Relaxed structures from a DFT study of SiMe3Cl adsorbed on bare Cu(100)

They can include metastable forms and reference structures, such as a clean host or a free molecule. Learned potentials proposed many of the starting structures, and made any amorphous part.

A slab (C3ClCu64H9Si), relaxed in r2SCAN+rVV10 with the first 32 atoms held:
78
Lattice="10.07 0 0 0 10.07 0 0 0 26" pbc="T T F"
Cu 1.259 1.259 5
Cu 3.776 1.259 5
Cu 6.294 1.259 5
Cu 8.811 1.259 5
Cu 1.259 3.776 5
Cu 3.776 3.776 5
Cu 6.294 3.776 5
Cu 8.811 3.776 5
Cu 1.259 6.294 5
Cu 3.776 6.294 5
Cu 6.294 6.294 5
Cu 8.811 6.294 5
Cu 1.259 8.811 5
Cu 3.776 8.811 5
Cu 6.294 8.811 5
Cu 8.811 8.811 5
Cu 0 0 6.78
Cu 2.518 0 6.78
Cu 5.035 0 6.78
Cu 7.553 0 6.78
Cu 0 2.518 6.78
Cu 2.518 2.518 6.78
Cu 5.035 2.518 6.78
Cu 7.553 2.518 6.78
Cu 0 5.035 6.78
Cu 2.518 5.035 6.78
Cu 5.035 5.035 6.78
Cu 7.553 5.035 6.78
Cu 0 7.553 6.78
Cu 2.518 7.553 6.78
Cu 5.035 7.553 6.78
Cu 7.553 7.553 6.78
Cu 6.305 1.248 8.589
Cu 8.804 1.249 8.591
Cu 1.258 1.262 8.571
Cu 3.775 1.261 8.568
Cu 1.261 3.78 8.573
Cu 3.773 3.78 8.572
Cu 6.292 3.779 8.568
Cu 8.815 3.776 8.571
Cu 1.262 6.291 8.573
Cu 3.773 6.292 8.573
Cu 6.291 6.295 8.571
Cu 8.815 6.296 8.571
Cu 1.257 8.809 8.571
Cu 3.777 8.808 8.571
Cu 6.304 8.819 8.591
Cu 8.802 8.821 8.594
Cu 0.026 0.002 10.307
Cu 2.517 0 10.307
Cu 5.013 0.002 10.3
Cu 0.003 2.521 10.306
Cu 2.518 2.517 10.31
Cu 5.033 2.52 10.296
Cu 7.551 2.54 10.3
Cu 2.518 5.035 10.316
Cu 5.037 5.035 10.31
Cu 7.553 5.036 10.307
Cu 10.069 5.035 10.312
Cu 0.004 7.549 10.306
Cu 5.032 7.55 10.306
Cu 7.551 7.527 10.307
Cu 2.518 7.554 10.312
Cu 7.545 0.007 10.399
H 4.591 0.762 12.741
H 6.727 2.945 12.741
Cl 7.845 9.797 12.918
C 4.851 0.477 13.768
C 7.004 2.695 13.772
H 8.068 2.906 13.893
H 4.675 9.475 13.872
Si 6.606 0.927 14.158
H 4.165 1.006 14.436
H 6.442 3.363 14.43
C 7.09 0.456 15.888
H 8.146 0.662 16.072
H 6.912 9.465 16.073
H 6.502 1.029 16.61

A slab (C3ClCu64H9Si), relaxed in r2SCAN+rVV10 with the first 32 atoms held:
78
Lattice="10.07 0 0 0 10.07 0 0 0 26" pbc="T T F"
Cu 1.259 1.259 5
Cu 3.776 1.259 5
Cu 6.294 1.259 5
Cu 8.811 1.259 5
Cu 1.259 3.776 5
Cu 3.776 3.776 5
Cu 6.294 3.776 5
Cu 8.811 3.776 5
Cu 1.259 6.294 5
Cu 3.776 6.294 5
Cu 6.294 6.294 5
Cu 8.811 6.294 5
Cu 1.259 8.811 5
Cu 3.776 8.811 5
Cu 6.294 8.811 5
Cu 8.811 8.811 5
Cu 0 0 6.78
Cu 2.518 0 6.78
Cu 5.035 0 6.78
Cu 7.553 0 6.78
Cu 0 2.518 6.78
Cu 2.518 2.518 6.78
Cu 5.035 2.518 6.78
Cu 7.553 2.518 6.78
Cu 0 5.035 6.78
Cu 2.518 5.035 6.78
Cu 5.035 5.035 6.78
Cu 7.553 5.035 6.78
Cu 0 7.553 6.78
Cu 2.518 7.553 6.78
Cu 5.035 7.553 6.78
Cu 7.553 7.553 6.78
Cu 1.257 1.261 8.574
Cu 3.775 1.258 8.572
Cu 6.297 1.258 8.572
Cu 8.813 1.262 8.573
Cu 1.256 3.773 8.573
Cu 3.775 3.776 8.571
Cu 6.297 3.777 8.572
Cu 8.813 3.773 8.573
Cu 1.257 6.29 8.566
Cu 3.788 6.301 8.589
Cu 6.285 6.303 8.593
Cu 8.809 6.29 8.57
Cu 1.257 8.816 8.567
Cu 3.788 8.804 8.59
Cu 6.285 8.802 8.593
Cu 8.81 8.815 8.57
Cu 2.517 0.002 10.303
Cu 5.036 0.024 10.308
Cu 7.557 0.004 10.308
Cu 0.001 2.518 10.316
Cu 2.52 2.517 10.313
Cu 5.035 2.517 10.312
Cu 7.551 2.518 10.312
Cu 0 5.037 10.309
Cu 2.516 5.032 10.3
Cu 5.035 5.01 10.307
Cu 7.557 5.032 10.307
Cu 0 7.553 10.305
Cu 2.493 7.552 10.289
Cu 7.579 7.553 10.303
Cu 0 10.069 10.31
Cu 5.023 7.551 10.4
H 2.274 6.06 12.732
H 2.334 9.105 12.747
Cl 5.354 7.527 12.927
C 2.649 6.024 13.761
C 2.711 9.115 13.778
H 3.251 5.12 13.867
H 3.349 9.993 13.891
Si 3.625 7.549 14.16
H 1.782 5.943 14.422
H 1.848 9.225 14.441
C 4.293 7.523 15.894
H 4.888 6.626 16.074
H 4.921 8.394 16.086
H 3.469 7.533 16.612

A slab (C3ClCu64H9Si), relaxed in r2SCAN+rVV10 with the first 32 atoms held:
78
Lattice="10.07 0 0 0 10.07 0 0 0 26" pbc="T T F"
Cu 1.259 1.259 5
Cu 3.776 1.259 5
Cu 6.294 1.259 5
Cu 8.811 1.259 5
Cu 1.259 3.776 5
Cu 3.776 3.776 5
Cu 6.294 3.776 5
Cu 8.811 3.776 5
Cu 1.259 6.294 5
Cu 3.776 6.294 5
Cu 6.294 6.294 5
Cu 8.811 6.294 5
Cu 1.259 8.811 5
Cu 3.776 8.811 5
Cu 6.294 8.811 5
Cu 8.811 8.811 5
Cu 0 0 6.78
Cu 2.518 0 6.78
Cu 5.035 0 6.78
Cu 7.553 0 6.78
Cu 0 2.518 6.78
Cu 2.518 2.518 6.78
Cu 5.035 2.518 6.78
Cu 7.553 2.518 6.78
Cu 0 5.035 6.78
Cu 2.518 5.035 6.78
Cu 5.035 5.035 6.78
Cu 7.553 5.035 6.78
Cu 0 7.553 6.78
Cu 2.518 7.553 6.78
Cu 5.035 7.553 6.78
Cu 7.553 7.553 6.78
Cu 1.257 1.256 8.574
Cu 3.775 1.258 8.571
Cu 6.297 1.259 8.571
Cu 8.814 1.256 8.573
Cu 1.257 3.773 8.567
Cu 3.788 3.784 8.589
Cu 6.286 3.786 8.592
Cu 8.81 3.773 8.57
Cu 1.257 6.299 8.567
Cu 3.788 6.287 8.59
Cu 6.285 6.285 8.593
Cu 8.81 6.297 8.57
Cu 1.257 8.814 8.573
Cu 3.775 8.811 8.572
Cu 6.296 8.81 8.572
Cu 8.813 8.815 8.573
Cu 0.001 0 10.316
Cu 2.519 0 10.312
Cu 5.035 0 10.311
Cu 7.551 0 10.312
Cu 0.001 2.52 10.31
Cu 2.517 2.517 10.301
Cu 5.036 2.493 10.306
Cu 7.557 2.514 10.307
Cu 0.001 5.035 10.305
Cu 2.493 5.035 10.291
Cu 7.579 5.035 10.303
Cu 0 7.551 10.309
Cu 2.516 7.555 10.303
Cu 5.034 7.577 10.309
Cu 7.557 7.556 10.307
Cu 5.023 5.032 10.399
H 2.525 3.171 12.744
H 2.137 6.19 12.761
Cl 5.355 5.087 12.93
C 2.917 3.183 13.768
C 2.501 6.244 13.794
H 3.654 2.382 13.855
H 2.992 7.21 13.923
Si 3.648 4.838 14.169
H 2.083 2.962 14.441
H 1.627 6.209 14.451
C 4.321 4.914 15.899
H 5.045 4.117 16.075
H 4.813 5.87 16.089
H 3.509 4.801 16.622

A slab (C3ClCu64H9Si), relaxed in rev-vdW-DF2 with the first 32 atoms held:
78
Lattice="10.204 0 0 0 10.204 0 0 0 26.3458" pbc="T T F"
Cu 1.276 1.276 5.066
Cu 3.826 1.276 5.066
Cu 6.378 1.276 5.066
Cu 8.928 1.276 5.066
Cu 1.276 3.826 5.066
Cu 3.826 3.826 5.066
Cu 6.378 3.826 5.066
Cu 8.928 3.826 5.066
Cu 1.276 6.378 5.066
Cu 3.826 6.378 5.066
Cu 6.378 6.378 5.066
Cu 8.928 6.378 5.066
Cu 1.276 8.928 5.066
Cu 3.826 8.928 5.066
Cu 6.378 8.928 5.066
Cu 8.928 8.928 5.066
Cu 0 0 6.87
Cu 2.551 0 6.87
Cu 5.102 0 6.87
Cu 7.653 0 6.87
Cu 0 2.551 6.87
Cu 2.551 2.551 6.87
Cu 5.102 2.551 6.87
Cu 7.653 2.551 6.87
Cu 0 5.102 6.87
Cu 2.551 5.102 6.87
Cu 5.102 5.102 6.87
Cu 7.653 5.102 6.87
Cu 0 7.653 6.87
Cu 2.551 7.653 6.87
Cu 5.102 7.653 6.87
Cu 7.653 7.653 6.87
Cu 1.275 1.28 8.68
Cu 3.825 1.279 8.677
Cu 6.388 1.266 8.696
Cu 8.923 1.266 8.699
Cu 1.278 3.829 8.684
Cu 3.824 3.829 8.683
Cu 6.375 3.829 8.678
Cu 8.932 3.827 8.681
Cu 1.278 6.375 8.683
Cu 3.824 6.376 8.683
Cu 6.375 6.378 8.681
Cu 8.931 6.379 8.682
Cu 1.275 8.926 8.681
Cu 3.827 8.925 8.68
Cu 6.388 8.935 8.698
Cu 8.921 8.937 8.701
Cu 0.025 0.002 10.438
Cu 2.553 0.001 10.441
Cu 5.084 0.002 10.429
Cu 2.552 2.55 10.446
Cu 0.002 2.554 10.442
Cu 5.101 2.551 10.432
Cu 7.652 2.57 10.432
Cu -0.001 5.102 10.446
Cu 2.551 5.102 10.45
Cu 5.103 5.101 10.445
Cu 7.653 5.101 10.442
Cu 7.651 7.63 10.44
Cu 0.004 7.65 10.44
Cu 2.552 7.654 10.445
Cu 5.1 7.651 10.44
Cu 7.647 0.005 10.52
H 4.648 0.278 12.982
H 6.514 2.757 12.998
Cl 8.005 9.905 13.123
C 4.939 0.047 14.022
C 6.798 2.537 14.041
H 4.896 9.16 14.15
H 7.829 2.888 14.193
Si 6.635 0.717 14.406
H 4.187 0.506 14.685
H 6.132 3.119 14.697
C 7.196 0.284 16.135
H 8.224 0.628 16.315
H 7.16 9.403 16.303
H 6.539 0.767 16.876

A slab (C3ClCu64H9Si), relaxed in vdW-DF2 with the first 32 atoms held:
78
Lattice="10.6168 0 0 0 10.6168 0 0 0 27.4118" pbc="T T F"
Cu 1.327 1.327 5.271
Cu 3.981 1.327 5.271
Cu 6.636 1.327 5.271
Cu 9.289 1.327 5.271
Cu 1.327 3.981 5.271
Cu 3.981 3.981 5.271
Cu 6.636 3.981 5.271
Cu 9.289 3.981 5.271
Cu 1.327 6.636 5.271
Cu 3.981 6.636 5.271
Cu 6.636 6.636 5.271
Cu 9.289 6.636 5.271
Cu 1.327 9.289 5.271
Cu 3.981 9.289 5.271
Cu 6.636 9.289 5.271
Cu 9.289 9.289 5.271
Cu 0 0 7.148
Cu 2.655 0 7.148
Cu 5.308 0 7.148
Cu 7.963 0 7.148
Cu 0 2.655 7.148
Cu 2.655 2.655 7.148
Cu 5.308 2.655 7.148
Cu 7.963 2.655 7.148
Cu 0 5.308 7.148
Cu 2.655 5.308 7.148
Cu 5.308 5.308 7.148
Cu 7.963 5.308 7.148
Cu 0 7.963 7.148
Cu 2.655 7.963 7.148
Cu 5.308 7.963 7.148
Cu 7.963 7.963 7.148
Cu 1.329 1.328 9.03
Cu 3.979 1.329 9.03
Cu 6.639 1.32 9.038
Cu 9.288 1.32 9.04
Cu 1.33 3.984 9.032
Cu 3.979 3.983 9.032
Cu 6.632 3.985 9.026
Cu 9.295 3.985 9.027
Cu 1.329 6.635 9.033
Cu 3.98 6.634 9.033
Cu 6.632 6.636 9.03
Cu 9.293 6.636 9.03
Cu 1.327 9.288 9.032
Cu 3.98 9.287 9.031
Cu 6.641 9.293 9.043
Cu 9.285 9.294 9.045
Cu 0.005 2.655 10.847
Cu 5.31 2.655 10.845
Cu 7.964 2.67 10.83
Cu 7.963 7.946 10.848
Cu 5.293 10.616 10.844
Cu 0.015 0.002 10.852
Cu 2.655 0 10.857
Cu 7.961 0.006 10.888
Cu 2.656 2.654 10.857
Cu 0 5.308 10.855
Cu 2.655 5.308 10.859
Cu 5.31 5.307 10.857
Cu 7.962 5.308 10.852
Cu 0.002 7.961 10.854
Cu 2.654 7.963 10.857
Cu 5.307 7.96 10.854
H 5.681 2.204 13.614
H 8.693 3.049 13.567
Cl 8.003 10.321 13.946
C 8.782 2.781 14.624
C 5.774 1.945 14.673
H 9.808 2.449 14.801
H 5.071 1.135 14.883
Si 7.538 1.452 15.097
H 8.61 3.688 15.213
H 5.474 2.82 15.259
C 7.714 0.945 16.902
H 8.731 0.61 17.118
H 7.028 0.134 17.154
H 7.49 1.794 17.555
